Relaxed crystal structures

Sr2Mg(BO3)2 (R-3m), relaxed in r2SCAN:
{"group": "R-3m", "cell": {"a": 5.189, "c": 15.957}, "sites": [["Sr", "6c", 0, 0, 0.2207], ["Mg", "3a", 0, 0, 0], ["B", "6c", 0, 0, 0.4145], ["O", "18h", 0.18, -0.18, 0.0809]]}

BaTi(BO3)2 (R-3m), relaxed in r2SCAN:
{"group": "R-3m", "cell": {"a": 5.07, "c": 16.108}, "sites": [["Ba", "3a", 0, 0, 0], ["Ti", "3b", 0, 0, 0.5], ["B", "6c", 0, 0, 0.2359], ["O", "18h", 0.1556, -0.1556, 0.2387]]}

BaGaO(BO3) (P-6), relaxed in r2SCAN:
{"group": "P-6", "cell": {"a": 5.123, "c": 3.979}, "sites": [["Ba", "1a", 0, 0, 0], ["Ga", "1d", "1/3", "2/3", 0.5], ["B", "1f", "2/3", "1/3", 0.5], ["O", "1c", "1/3", "2/3", 0], ["O", "3k", 0.3942, 0.0703, 0.5]]}
